Relaxed point defects in TaS2Cl2 (Fddd)

Each is one defect in a periodic cell, named by the atoms that it adds and removes. Nearby atoms may have rearranged, and its site needn't be the most stable one. Unless it was free, the lattice is the bulk crystal's, which may come from another functional.

One interstitial H atom (Cl24HS24Ta12, charge -1), loosely relaxed in r2SCAN:
61
Lattice="0 -10.4513 0 0 -5.2257 11.0786 -11.3158 -5.2257 0" pbc="T T T"
Cl -2.848 -11.861 0.316
Cl -10.391 -11.954 0.412
Cl -6.575 -11.609 0.369
Cl -10.356 -6.326 0.411
Cl -2.817 -6.297 0.365
Cl -6.622 -6.793 0.465
Ta -10.379 -14.371 1.305
Ta -6.566 -9.231 1.333
Ta -2.951 -3.819 1.374
S -8.625 -15.397 2.712
S -8.603 -13.386 2.749
S -4.495 -13.021 2.732
S -4.816 -10.317 2.748
S -0.835 -10.144 2.744
S -8.351 -8.228 2.718
S -0.824 -8.128 2.712
S -1.18 -4.888 2.726
S -8.341 -10.242 2.757
S -4.828 -8.266 2.782
H -3.961 -6.389 2.806
S -4.537 -5.15 2.787
S -1.117 -2.868 2.764
Ta -2.934 -3.82 4.134
Ta -10.382 -14.372 4.153
Ta -6.59 -9.228 4.172
Cl -10.348 -11.965 5.045
Cl -6.601 -6.776 5.045
Cl -10.407 -16.788 5.052
Cl -6.669 -11.582 5.138
Cl -2.853 -6.318 5.138
Cl -2.78 -11.909 5.214
Cl -8.464 -14.589 5.935
Cl -0.969 -8.94 5.941
Cl -0.912 -4.11 5.949
Cl -4.786 -14.141 5.976
Cl -4.728 -9.356 5.987
Cl -8.537 -8.96 5.952
Ta -8.495 -17.001 6.834
Ta -0.947 -6.508 6.839
Ta -4.738 -11.761 6.898
S -6.725 -15.996 8.237
S -10.479 -10.759 8.247
S -2.714 -7.507 8.247
S -10.262 -17.987 8.251
S -10.248 -15.974 8.285
S -10.507 -12.773 8.288
S -6.498 -12.781 8.308
S -2.97 -12.741 8.344
S -6.518 -10.769 8.343
S -2.993 -10.727 8.303
S -6.736 -7.559 8.276
S -2.694 -5.494 8.278
Ta -8.487 -16.992 9.69
Ta -0.951 -6.519 9.692
Ta -4.737 -11.751 9.751
Cl -8.498 -14.602 10.605
Cl -0.937 -14.54 10.581
Cl -4.68 -14.191 10.617
Cl -4.833 -9.342 10.635
Cl -8.483 -8.954 10.591
Cl -0.961 -8.899 10.617

One interstitial H atom (Cl24HS24Ta12, atomic moments summing to 0.7 μB), loosely relaxed in r2SCAN:
61
Lattice="0 -10.4513 0 0 -5.2257 11.0786 -11.3158 -5.2257 0" pbc="T T T"
Cl -6.509 -11.524 0.328
Cl -2.829 -11.95 0.438
Cl -6.605 -6.659 0.358
Cl -10.334 -6.383 0.401
Cl -10.366 -12.006 0.477
Cl -2.801 -6.323 0.456
Ta -10.353 -14.452 1.345
Ta -6.666 -9.079 1.292
Ta -2.813 -3.907 1.345
S -4.921 -10.11 2.734
S -0.816 -8.216 2.731
S -8.162 -7.88 2.736
S -1.059 -4.931 2.75
S -8.611 -15.521 2.768
S -8.616 -13.497 2.805
S -4.569 -13.333 2.756
H -7.41 -11.659 2.784
S -8.111 -10.483 2.78
S -0.815 -10.232 2.768
S -4.894 -8.093 2.804
S -4.59 -4.896 2.789
S -1.04 -2.919 2.787
Ta -10.385 -14.45 4.193
Ta -6.664 -9.095 4.24
Ta -2.812 -3.91 4.196
Cl -10.433 -16.829 5.147
Cl -10.363 -12.006 5.062
Cl -2.779 -11.946 5.098
Cl -2.852 -6.328 5.079
Cl -6.589 -11.541 5.19
Cl -6.568 -6.704 5.192
Cl -8.501 -14.593 6.001
Cl -4.711 -14.153 5.992
Cl -4.682 -9.313 5.967
Cl -8.514 -8.959 5.984
Cl -0.992 -8.966 5.967
Cl -0.9 -4.138 5.972
Ta -8.513 -16.989 6.903
Ta -4.675 -11.736 6.888
Ta -0.939 -6.555 6.86
S -10.256 -18.026 8.319
S -6.756 -15.967 8.291
S -10.501 -12.805 8.299
S -6.446 -12.727 8.287
S -2.918 -12.748 8.337
S -10.476 -10.791 8.261
S -6.432 -10.713 8.322
S -2.907 -10.732 8.293
S -6.73 -7.53 8.333
S -2.707 -7.541 8.278
S -2.688 -5.527 8.311
S -10.28 -16.011 8.361
Ta -8.491 -17.004 9.749
Ta -4.685 -11.72 9.734
Ta -0.928 -6.549 9.715
Cl -8.535 -14.569 10.647
Cl -0.935 -14.599 10.616
Cl -4.709 -14.13 10.647
Cl -4.702 -9.312 10.629
Cl -8.432 -8.967 10.642
Cl -0.922 -8.957 10.63

One interstitial H atom (Cl48HS48Ta24, charge +1), loosely relaxed in r2SCAN:
121
Lattice="-7.5439 -5.2257 11.0786 7.5439 -5.2257 11.0786 3.7719 10.4513 11.0786" pbc="T T T"
Ta 0.948 1.312 4.178
Cl -2.787 -1.486 5.119
Cl 0.934 -1.097 5.074
Cl 2.85 1.127 5.969
Ta 2.834 -1.285 6.866
S -2.961 -2.31 8.33
S 1.069 -2.29 8.276
S 4.593 -2.294 8.312
S -2.96 -0.296 8.3
S 1.069 -0.275 8.304
S 4.598 -0.279 8.271
S 0.785 2.966 8.314
Ta 2.833 -1.277 9.717
Cl -0.945 -4.112 10.6
Cl 6.576 -4.121 10.626
Cl -4.694 -3.72 10.622
Cl 2.862 -3.689 10.623
Cl 2.801 1.14 10.599
Cl -0.946 1.51 10.598
Cl 2.853 6.755 10.675
Cl 0.923 -1.483 11.51
Cl -2.82 -1.107 11.528
Cl 4.736 -1.079 11.496
Cl 4.692 3.747 11.497
Cl 0.843 4.269 11.468
Ta -6.595 -3.914 12.408
Ta 0.963 -3.885 12.405
Ta -2.863 1.291 12.415
Ta 4.708 1.332 12.386
Ta 0.969 6.617 12.488
S -4.826 -4.914 13.815
S -0.796 -4.92 13.837
S 2.718 -4.898 13.819
S 6.731 -4.923 13.849
S -0.817 -2.904 13.81
S 6.725 -2.909 13.812
S -1.071 0.323 13.814
S 2.933 0.329 13.821
S 6.466 0.318 13.796
S -1.104 2.339 13.836
S 2.939 2.343 13.784
S 6.471 2.332 13.837
S -4.837 -2.899 13.851
S 2.714 -2.883 13.86
S 2.705 5.544 13.851
S 2.739 7.562 13.91
Ta 4.698 1.325 15.231
Ta 0.947 -3.899 15.26
Ta -2.837 1.31 15.27
Ta 0.95 6.565 15.309
Cl 4.675 -1.115 16.1
Cl 4.725 3.751 16.122
Cl -2.795 -6.728 16.161
Cl 0.925 -6.317 16.165
Cl 0.967 -1.489 16.156
Cl 8.483 -1.494 16.161
Cl -2.845 -1.095 16.162
Cl -2.815 3.722 16.178
Cl 0.915 4.143 16.17
Cl -0.961 -3.701 17.044
Cl 6.578 -3.733 17.037
Cl -0.917 1.124 17.046
Cl 6.571 1.102 17.037
Cl 2.81 1.533 17.027
Cl 6.59 6.746 17.047
Cl 2.846 -4.112 17.054
Cl 2.844 6.364 17.069
Ta -0.936 -1.289 17.945
Ta 6.545 -1.331 17.901
Ta 2.845 3.947 17.927
Ta 2.824 -6.519 17.963
S 4.773 -2.396 19.271
S 4.719 -0.384 19.307
S 4.644 2.965 19.324
S 4.628 4.978 19.306
S 1.057 -7.534 19.362
S 1.055 -5.519 19.401
S -2.7 -2.292 19.355
S 0.827 -2.302 19.388
S -2.694 -0.276 19.393
S 0.83 -0.286 19.354
S 8.216 -0.246 19.358
S -2.952 2.91 19.409
S 1.137 2.893 19.368
S 8.614 2.911 19.384
S -2.948 4.925 19.366
S 1.079 4.909 19.406
S 8.607 4.928 19.413
Ta 6.478 -1.377 20.744
Ta 2.815 -6.533 20.812
Ta -0.935 -1.292 20.798
Ta 10.381 3.932 20.817
Ta 2.898 3.956 20.773
Cl 6.267 1.167 21.645
Cl 2.778 -4.127 21.72
Cl -0.917 -3.696 21.693
Cl -0.936 1.118 21.715
Cl 3.05 1.496 21.697
H 4.887 1.306 21.904
Cl 4.623 -1.523 22.534
Cl 0.912 -6.733 22.59
Cl 0.998 -1.088 22.587
Cl 0.998 3.675 22.571
Cl 8.438 3.717 22.609
Cl -2.795 4.123 22.591
Cl 4.786 4.15 22.551
Ta 0.971 1.284 23.514
S 2.934 -2.915 24.912
S -0.81 0.307 24.939
S 2.72 0.273 24.937
S -0.793 2.323 24.892
S 2.934 -4.93 24.955
S 6.721 0.365 24.959
S 2.731 2.292 24.954
S 6.736 2.385 24.961
Ta 0.95 1.307 26.355
Cl 0.914 -1.102 27.264
Cl 2.801 -3.718 28.147
Cl 2.84 1.107 28.156
Cl 6.589 1.514 28.153
Ta 2.827 -1.308 29.045
